Relaxed structures from a DFT study of these cases:
- an O vacancy near the interface of amorphous SiO2 on amorphous InGaZnO4
- an O vacancy with added S near the interface of amorphous SiO2 on amorphous InGaZnO4

They can include metastable forms and reference structures, such as a clean host or a free molecule. Learned potentials proposed many of the starting structures, and made any amorphous part.

A periodic cell (Ga20In20O150Si35Zn20), relaxed in r2SCAN:
245
Lattice="11 0 0 0 11 0 0 0 26.3236" pbc="T T T"
Si 9.353 10.152 0.068
O 7.667 10.054 0.19
O 9.835 0.62 0.371
O 6.737 1.962 0.45
Zn 0.521 5.841 0.485
O 1.572 7.56 0.527
Zn 8.87 2.184 0.575
O 4.642 3.84 0.567
Ga 6.282 0.218 0.704
O 2.119 2.59 0.656
O 2.204 10.522 0.816
O 9.635 6.097 0.936
In 5.439 5.866 0.974
O 6.734 7.495 1.124
O 10.059 9.113 1.12
Zn 2.948 3.973 1.903
In 8.743 7.626 1.872
Ga 0.867 8.8 1.91
O 8.989 3.419 2.03
In 1.823 1.109 2.136
O 1.044 4.863 2.165
O 5.946 10.844 2.451
O 4.192 5.528 2.648
Zn 4.479 9.489 2.665
Ga 10.604 3.789 2.785
O 2.609 8.565 2.864
O 5.869 2.959 3.085
O 10.838 7.625 3.142
O 0.648 10.398 3.063
O 0.352 2.172 3.208
O 3.073 2.579 3.305
Zn 7.75 2.752 3.308
O 3.446 10.995 3.426
O 8.127 8.698 3.52
O 6.935 5.666 3.7
Zn 7.457 10.465 3.702
Ga 5.428 4.601 3.762
Zn 3.53 7.07 3.754
Zn 0.714 6.03 3.86
O 8.447 1.091 4.01
In 4.976 1.311 3.961
O 5.033 8.321 4.229
Ga 2.11 9.97 4.155
O 10.178 4.745 4.38
Zn 6.771 7.507 4.432
In 10.49 0.767 4.513
In 9.82 8.29 4.886
Ga 2.405 2.34 5.025
O 2.245 6.345 4.98
O 6.258 0.05 5.206
O 1.54 0.733 5.319
O 4.677 4.791 5.42
In 8.22 5.098 5.377
O 7.129 3.3 5.492
O 8.246 7.138 5.729
O 1.82 9.161 5.707
O 9.764 10.16 5.684
O 4.106 2.015 5.799
Zn 5.229 9.486 5.848
O 1.636 3.769 5.867
In 7.823 1.362 6.214
O 9.963 2.041 6.155
Zn 10.72 3.835 6.161
Ga 2.972 5.035 6.208
O 0.005 7.217 6.316
Ga 5.467 3.578 6.692
Ga 1.778 7.631 6.682
O 3.934 10.311 7.065
O 9.327 4.911 7.228
O 5.828 8.183 7.218
In 1.697 10.713 7.2
O 3.07 6.505 7.396
Ga 4.357 1.059 7.535
O 5.995 1.905 7.497
Zn 9.612 10.061 7.632
O 3.771 3.978 7.676
O 6.45 4.926 7.668
Ga 9.882 6.686 7.684
Zn 5.148 6.431 7.867
O 7.63 10.621 7.854
Zn 10.341 1.871 8.184
Ga 7.252 8.777 8.16
O 0.024 0.088 8.332
O 2.663 1.36 8.288
O 8.409 2.211 8.28
O 9.033 8.25 8.265
O 1.922 8.808 8.355
Ga 7.778 3.967 8.62
Ga 2.5 3.171 8.748
O 0.608 3.321 8.724
O 0.194 6.309 8.944
In 4.031 9.406 9.037
Ga 6.855 1.028 9.084
O 4.998 0.35 9.37
O 4.391 7.397 9.514
Ga 10.8 4.681 9.684
In 2.408 6.333 9.652
O 6.637 3.032 9.9
O 8.947 4.708 9.9
O 6.859 8.582 9.98
Zn 1.021 9.283 10.07
O 3.39 2.998 10.429
O 7.678 0.401 10.645
O 6.472 5.78 10.833
O 2.875 9.976 10.762
In 3.285 0.973 10.932
Zn 5.26 3.959 10.918
Ga 5.657 7.386 10.868
O 10.465 10.071 10.87
In 8.494 9.43 10.967
O 1.577 7.751 11.211
O 9.861 2.202 11.405
O 0.43 4.792 11.43
Ga 8.189 5.596 11.382
In 7.833 2.313 11.499
Zn 2.336 4.229 11.58
Ga 10.767 0.659 11.8
O 4.092 5.293 11.836
O 9.11 7.123 11.79
O 1.416 1.428 11.941
O 4.945 8.396 12.204
O 5.924 2.473 12.422
In 0.284 6.744 12.494
Zn 10.312 3.698 12.646
O 8.129 4.189 12.61
In 2.875 8.685 12.774
O 7.762 9.386 12.917
O 3.748 1.101 13.033
O 4.598 5.378 13.268
O 10.091 10.933 13.439
O 6.087 0.056 13.61
Si 5.24 1.445 13.554
O 2.364 4.025 13.573
O 2.256 6.701 13.573
Ga 5.911 9.139 13.61
Zn 8.661 7.804 13.659
Zn 8.079 0.091 13.83
O 10.298 5.406 13.765
O 10.539 8.266 13.805
O 1.531 9.993 13.771
In 1.963 1.923 13.956
Si 3.107 5.4 14.061
O 10.909 2.587 14.157
Si 0 9.767 14.195
O 8.284 1.966 14.285
In 6.791 3.671 14.268
O 6.836 7.743 14.555
O 4.222 9.134 14.567
O 5.342 2.328 14.876
Si 9.627 2.432 15.113
Si 9.883 5.354 15.305
O 6.459 5.226 15.457
O 9.161 3.921 15.629
O 3.471 5.515 15.624
O 8.786 6.529 15.596
Si 7.131 6.631 15.707
O 10.524 9.955 15.76
O 2.249 1.882 15.937
Si 4.193 9.601 16.127
O 0.209 5.516 16.182
O 5.519 10.525 16.293
O 9.946 1.464 16.353
O 8.047 10.723 16.501
O 2.869 10.399 16.571
Si 9.661 10.912 16.726
Si 2.581 0.904 17.142
O 4.532 3.653 17.143
Si 3.675 5 17.139
O 4.383 8.371 17.143
O 6.75 7.191 17.165
Si 6.642 0.113 17.271
O 6.436 1.708 17.482
Si 0.69 5.426 17.706
O 2.185 4.816 17.779
O 3.89 1.318 18.032
Si 5.063 2.423 18.016
Si 5.357 7.386 17.963
O 4.509 6.024 18.085
O 1.363 0.879 18.21
O 0.659 6.953 18.258
O 10.048 10.661 18.264
O 10.638 4.515 18.535
O 6.589 10.422 18.732
Si 0.037 0.669 19.078
O 10.177 2.022 19.302
O 5.829 7.995 19.399
O 5.405 2.983 19.506
O 2.665 8.103 19.576
Si 1.219 7.383 19.698
Si 10.391 3.534 19.795
Si 5.954 9.542 19.919
O 4.423 9.923 20.313
O 0.416 0.048 20.508
O 3.165 4.003 20.454
O 0.235 8.413 20.466
O 1.39 6.033 20.555
O 0.694 3.524 20.739
Si 4.736 3.796 20.718
O 9.115 4.051 20.669
Si 3.403 8.794 20.849
O 5.345 5.29 20.911
Si 1.823 4.59 21.108
Si 0.7 9.708 21.344
O 6.794 9.765 21.267
O 4.097 7.609 21.72
O 2.266 9.536 21.724
O 4.926 2.97 22.092
Si 5.082 6.38 22.077
Si 8.819 3.967 22.258
O 6.531 6.979 22.406
O 7.515 3.069 22.541
O 1.975 4.793 22.696
O 10.909 9.788 22.728
O 8.947 8.058 22.82
Si 6.83 10.375 22.781
O 6.125 0.826 22.898
Si 6.113 2.424 23.036
O 10.156 3.414 22.969
O 8.583 5.429 22.967
O 8.416 10.642 23.049
Si 7.906 6.897 23.206
O 4.44 5.586 23.365
Si 9.489 9.488 23.385
O 6.198 9.36 23.841
Si 2.975 5.106 23.909
Si 10.584 3.454 24.532
O 5.787 2.877 24.557
O 0.76 2.368 24.735
O 3.007 3.725 24.761
O 2.423 6.378 24.77
O 7.639 6.933 24.814
O 9.704 9.451 24.974
O 3.014 0.972 25.079
O 10.935 4.942 25.12
O 2.85 9.135 25.067
O 9.15 3.195 25.29
Si 2.255 2.408 25.374
In 8.728 5.274 25.649
In 6.254 8.481 25.649
Si 2.79 7.639 25.734
Si 3.197 10.536 25.86
Si 5.95 3.269 26.116
O 4.34 7.368 26.238
O 6.883 4.604 26.311
O 4.806 10.357 26.285
